Relaxed structures from a DFT study of atomic Ir adsorbed on Ir(211) precovered with 16.4 B per nm²

They can include metastable forms and reference structures, such as a clean host or a free molecule. Learned potentials proposed many of the starting structures, and made any amorphous part.

A slab (B18Ir73), relaxed in rev-vdW-DF2 with the first 36 atoms held:
91
Lattice="10.5678 0 0 -2.1136 10.3543 0 0 0 25" pbc="T T F"
Ir 9.511 0.863 6
Ir 7.397 2.589 6
Ir 5.284 4.314 6
Ir 3.17 6.04 6
Ir 1.057 7.766 6
Ir -1.057 9.492 6
Ir 3.523 0 6.788
Ir 1.409 1.726 6.788
Ir -0.705 3.451 6.788
Ir 7.75 5.177 6.788
Ir 5.636 6.903 6.788
Ir 3.523 8.629 6.788
Ir 5.988 0.863 7.575
Ir 3.875 2.589 7.575
Ir 1.761 4.314 7.575
Ir -0.352 6.04 7.575
Ir 8.102 7.766 7.575
Ir 5.988 9.492 7.575
Ir 0 0 8.363
Ir 8.454 1.726 8.363
Ir 6.341 3.451 8.363
Ir 4.227 5.177 8.363
Ir 2.114 6.903 8.363
Ir 0 8.629 8.363
Ir 2.466 0.863 9.151
Ir 0.352 2.589 9.151
Ir 8.806 4.314 9.151
Ir 6.693 6.04 9.151
Ir 4.579 7.766 9.151
Ir 2.466 9.492 9.151
Ir 7.045 0 9.938
Ir 4.932 1.726 9.938
Ir 2.818 3.451 9.938
Ir 0.705 5.177 9.938
Ir -1.409 6.903 9.938
Ir 7.045 8.629 9.938
Ir 9.502 0.855 10.679
Ir 7.396 2.566 10.683
Ir 5.286 4.306 10.692
Ir 3.156 6.024 10.689
Ir 1.04 7.751 10.687
Ir -1.063 9.481 10.68
Ir 3.501 0 11.483
Ir 1.408 1.706 11.514
Ir -0.69 3.453 11.486
Ir 7.743 5.183 11.492
Ir 5.646 6.886 11.468
Ir 3.496 8.611 11.454
Ir 5.968 9.471 12.234
Ir 5.991 0.868 12.275
Ir 3.881 2.605 12.277
Ir 1.762 4.302 12.287
Ir -0.378 6.022 12.267
Ir 8.06 7.738 12.28
Ir 8.455 1.705 13.024
Ir 6.36 3.455 13.012
Ir 4.26 5.212 13.05
Ir 2.143 6.892 13.141
Ir 0.046 8.715 13.147
Ir 0.003 0.028 13.158
Ir 4.558 7.773 13.741
Ir 8.757 4.258 13.82
Ir 2.508 9.527 13.84
Ir 0.338 2.578 13.895
Ir 2.471 0.877 13.969
B 0.541 7.136 14.401
B -1.606 8.908 14.472
B 9.147 0.257 14.716
Ir 5.005 1.839 14.73
Ir 9.102 6.884 14.66
Ir 6.898 8.526 14.732
B 5.121 3.932 14.798
Ir 0.693 5.115 14.869
Ir 7.019 0.071 14.954
Ir 3.023 3.752 14.958
Ir 6.541 5.426 15.013
B 4.374 5.59 15.282
B 2.59 5.928 15.28
Ir 8.808 2.138 15.648
B 6.777 2.098 15.7
B 5.43 7.038 15.73
B 4.176 0.062 15.802
B 1.686 2.186 15.761
B 3.653 7.27 15.75
B 3.2 1.482 15.875
B 7.726 3.93 15.918
B 8.458 5.462 15.933
B 4.786 8.556 15.902
B 3.133 9.106 15.869
B 0.337 3.11 15.991
B 9.55 4.144 16.041

A slab (B18Ir73), relaxed in rev-vdW-DF2 with the first 36 atoms held:
91
Lattice="10.5678 0 0 -2.1136 10.3543 0 0 0 25" pbc="T T F"
Ir 9.511 0.863 6
Ir 7.397 2.589 6
Ir 5.284 4.314 6
Ir 3.17 6.04 6
Ir 1.057 7.766 6
Ir -1.057 9.492 6
Ir 3.523 0 6.788
Ir 1.409 1.726 6.788
Ir -0.705 3.451 6.788
Ir 7.75 5.177 6.788
Ir 5.636 6.903 6.788
Ir 3.523 8.629 6.788
Ir 5.988 0.863 7.575
Ir 3.875 2.589 7.575
Ir 1.761 4.314 7.575
Ir -0.352 6.04 7.575
Ir 8.102 7.766 7.575
Ir 5.988 9.492 7.575
Ir 0 0 8.363
Ir 8.454 1.726 8.363
Ir 6.341 3.451 8.363
Ir 4.227 5.177 8.363
Ir 2.114 6.903 8.363
Ir 0 8.629 8.363
Ir 2.466 0.863 9.151
Ir 0.352 2.589 9.151
Ir 8.806 4.314 9.151
Ir 6.693 6.04 9.151
Ir 4.579 7.766 9.151
Ir 2.466 9.492 9.151
Ir 7.045 0 9.938
Ir 4.932 1.726 9.938
Ir 2.818 3.451 9.938
Ir 0.705 5.177 9.938
Ir -1.409 6.903 9.938
Ir 7.045 8.629 9.938
Ir 9.505 0.854 10.677
Ir 7.385 2.569 10.691
Ir 5.284 4.312 10.697
Ir 3.155 6.019 10.692
Ir 1.043 7.766 10.672
Ir -1.065 9.481 10.682
Ir 3.52 0.011 11.445
Ir 1.393 1.719 11.516
Ir -0.692 3.427 11.492
Ir 7.729 5.176 11.471
Ir 5.65 6.882 11.471
Ir 3.513 8.621 11.467
Ir 5.986 9.469 12.245
Ir 5.982 0.848 12.29
Ir 3.873 2.595 12.299
Ir 1.765 4.32 12.277
Ir -0.359 6.048 12.25
Ir 8.079 7.727 12.295
Ir 4.268 5.195 13.04
Ir 0.012 8.646 13.026
Ir 8.45 1.743 13.126
Ir 6.352 3.412 13.078
Ir 2.119 6.908 13.141
Ir -2.07 10.339 13.184
Ir 8.801 4.3 13.726
Ir 4.573 7.748 13.733
Ir 2.489 0.859 13.836
Ir 2.452 9.484 13.837
Ir 0.34 2.545 14.003
B 9.02 0.238 14.462
Ir -1.383 6.906 14.72
B 0.724 7.341 14.748
Ir 7.015 0.052 14.838
Ir 4.958 1.777 14.766
Ir 0.748 5.226 14.771
Ir 6.987 8.533 14.753
Ir 3.023 3.782 14.936
B -1.521 9.079 14.854
B 5.149 3.861 14.953
Ir 6.66 5.328 14.995
B 7.133 2.207 15.137
B 2.75 5.992 15.078
B 4.49 5.562 15.303
Ir 0.361 9.162 15.643
B 1.921 2.045 15.699
B 7.983 3.598 15.656
B -0.736 3.824 15.691
B 5.612 6.962 15.692
B 8.65 5.173 15.76
B 3.866 7.23 15.787
B 5.036 8.514 15.844
B 3.162 0.97 15.938
B 0.902 3.359 15.879
B 3.379 8.967 15.881
B 2.354 10.273 15.943

A slab (B18Ir73), relaxed in rev-vdW-DF2 with the first 36 atoms held:
91
Lattice="10.5678 0 0 -2.1136 10.3543 0 0 0 25" pbc="T T F"
Ir 9.511 0.863 6
Ir 7.397 2.589 6
Ir 5.284 4.314 6
Ir 3.17 6.04 6
Ir 1.057 7.766 6
Ir -1.057 9.492 6
Ir 3.523 0 6.788
Ir 1.409 1.726 6.788
Ir -0.705 3.451 6.788
Ir 7.75 5.177 6.788
Ir 5.636 6.903 6.788
Ir 3.523 8.629 6.788
Ir 5.988 0.863 7.575
Ir 3.875 2.589 7.575
Ir 1.761 4.314 7.575
Ir -0.352 6.04 7.575
Ir 8.102 7.766 7.575
Ir 5.988 9.492 7.575
Ir 0 0 8.363
Ir 8.454 1.726 8.363
Ir 6.341 3.451 8.363
Ir 4.227 5.177 8.363
Ir 2.114 6.903 8.363
Ir 0 8.629 8.363
Ir 2.466 0.863 9.151
Ir 0.352 2.589 9.151
Ir 8.806 4.314 9.151
Ir 6.693 6.04 9.151
Ir 4.579 7.766 9.151
Ir 2.466 9.492 9.151
Ir 7.045 0 9.938
Ir 4.932 1.726 9.938
Ir 2.818 3.451 9.938
Ir 0.705 5.177 9.938
Ir -1.409 6.903 9.938
Ir 7.045 8.629 9.938
Ir 9.499 0.854 10.671
Ir 7.381 2.577 10.665
Ir 5.276 4.311 10.713
Ir 3.16 6.021 10.706
Ir 1.049 7.756 10.682
Ir -1.054 9.477 10.671
Ir 1.407 1.712 11.469
Ir 9.859 3.454 11.471
Ir 7.727 5.18 11.478
Ir 5.644 6.883 11.49
Ir 3.516 8.608 11.494
Ir 1.405 10.347 11.473
Ir -0.372 6.029 12.248
Ir 5.991 9.479 12.247
Ir 6.001 0.861 12.276
Ir 3.876 2.59 12.272
Ir 1.753 4.304 12.261
Ir 8.08 7.747 12.293
Ir 8.461 1.693 13.043
Ir 6.352 3.445 13.022
Ir 0.013 0.011 13.094
Ir 4.235 5.181 13.201
Ir 2.147 6.904 13.188
Ir 0.081 8.698 13.158
Ir 0.318 2.537 13.777
Ir 8.747 4.222 13.79
Ir 4.607 7.807 13.808
Ir 2.464 0.868 13.889
Ir 2.507 9.534 13.887
B 0.56 7.2 14.506
B -1.513 8.904 14.469
Ir 5.008 1.836 14.704
Ir 9.126 6.832 14.681
Ir 7.023 8.75 14.747
B 9.274 0.631 14.765
B 5.07 3.933 14.846
Ir 0.696 5.111 14.786
B 2.818 5.625 14.835
Ir 7.127 0.255 14.939
Ir 2.834 3.42 14.908
Ir 6.542 5.402 15.017
B 4.478 6.025 15.312
B 6.968 2.268 15.451
B 5.745 7.197 15.748
B 1.67 1.664 15.812
B 0.875 3.295 15.799
B 7.806 3.693 15.756
B 9.671 3.773 15.789
B 8.531 5.199 15.816
B 4.575 0.059 15.943
B 3.287 1.188 15.893
B 5.205 8.775 15.917
B 3.411 9.073 15.946
B 4.042 7.52 16.006
Ir 10.163 1.74 16.304

A slab (B18Ir73), relaxed in rev-vdW-DF2 with the first 36 atoms held:
91
Lattice="10.5678 0 0 -2.1136 10.3543 0 0 0 25" pbc="T T F"
Ir 9.511 0.863 6
Ir 7.397 2.589 6
Ir 5.284 4.314 6
Ir 3.17 6.04 6
Ir 1.057 7.766 6
Ir -1.057 9.492 6
Ir 3.523 0 6.788
Ir 1.409 1.726 6.788
Ir -0.705 3.451 6.788
Ir 7.75 5.177 6.788
Ir 5.636 6.903 6.788
Ir 3.523 8.629 6.788
Ir 5.988 0.863 7.575
Ir 3.875 2.589 7.575
Ir 1.761 4.314 7.575
Ir -0.352 6.04 7.575
Ir 8.102 7.766 7.575
Ir 5.988 9.492 7.575
Ir 0 0 8.363
Ir 8.454 1.726 8.363
Ir 6.341 3.451 8.363
Ir 4.227 5.177 8.363
Ir 2.114 6.903 8.363
Ir 0 8.629 8.363
Ir 2.466 0.863 9.151
Ir 0.352 2.589 9.151
Ir 8.806 4.314 9.151
Ir 6.693 6.04 9.151
Ir 4.579 7.766 9.151
Ir 2.466 9.492 9.151
Ir 7.045 0 9.938
Ir 4.932 1.726 9.938
Ir 2.818 3.451 9.938
Ir 0.705 5.177 9.938
Ir -1.409 6.903 9.938
Ir 7.045 8.629 9.938
Ir 9.501 0.857 10.694
Ir 7.388 2.572 10.688
Ir 5.289 4.308 10.687
Ir 3.152 6.024 10.665
Ir 1.048 7.757 10.669
Ir -1.07 9.484 10.682
Ir 1.385 1.713 11.514
Ir 9.86 3.435 11.512
Ir 7.732 5.191 11.488
Ir 5.638 6.881 11.482
Ir 3.509 8.631 11.462
Ir 1.401 10.347 11.455
Ir -0.386 6.009 12.249
Ir 5.988 0.863 12.272
Ir 3.881 2.598 12.257
Ir 1.759 4.299 12.281
Ir 8.064 7.733 12.318
Ir 5.964 9.465 12.261
Ir 6.364 3.459 13.034
Ir 4.209 5.165 13.002
Ir 2.16 6.903 13.024
Ir 8.45 1.743 13.138
Ir 0.019 8.727 13.117
Ir 0.016 0.083 13.188
Ir 8.817 4.253 13.831
Ir 4.525 7.698 13.778
Ir 2.467 9.487 13.826
Ir 2.506 0.875 13.854
Ir 0.467 2.641 14.143
B 0.434 6.991 14.104
B -1.669 8.777 14.336
B 8.962 0.223 14.462
Ir 4.95 1.821 14.66
Ir 6.885 8.52 14.783
Ir 6.952 0.068 14.866
B 5.148 3.906 14.872
Ir 9.072 6.788 14.93
Ir 3.06 3.819 15.01
Ir 0.81 5.243 15.034
Ir 6.556 5.437 14.964
B 7.007 2.156 15.211
B 4.423 5.629 15.194
B 1.848 2.034 15.498
B -0.64 3.616 15.569
B 7.75 3.613 15.627
B 2.676 5.881 15.61
B 5.483 7.035 15.734
B 4.324 0.026 15.917
B 3.229 1.261 15.93
B 3.714 7.27 15.858
B 4.854 8.556 15.911
B 3.21 9.06 15.865
B 8.086 5.488 16.267
B -0.622 5.509 16.432
Ir 8.956 4.004 17.315
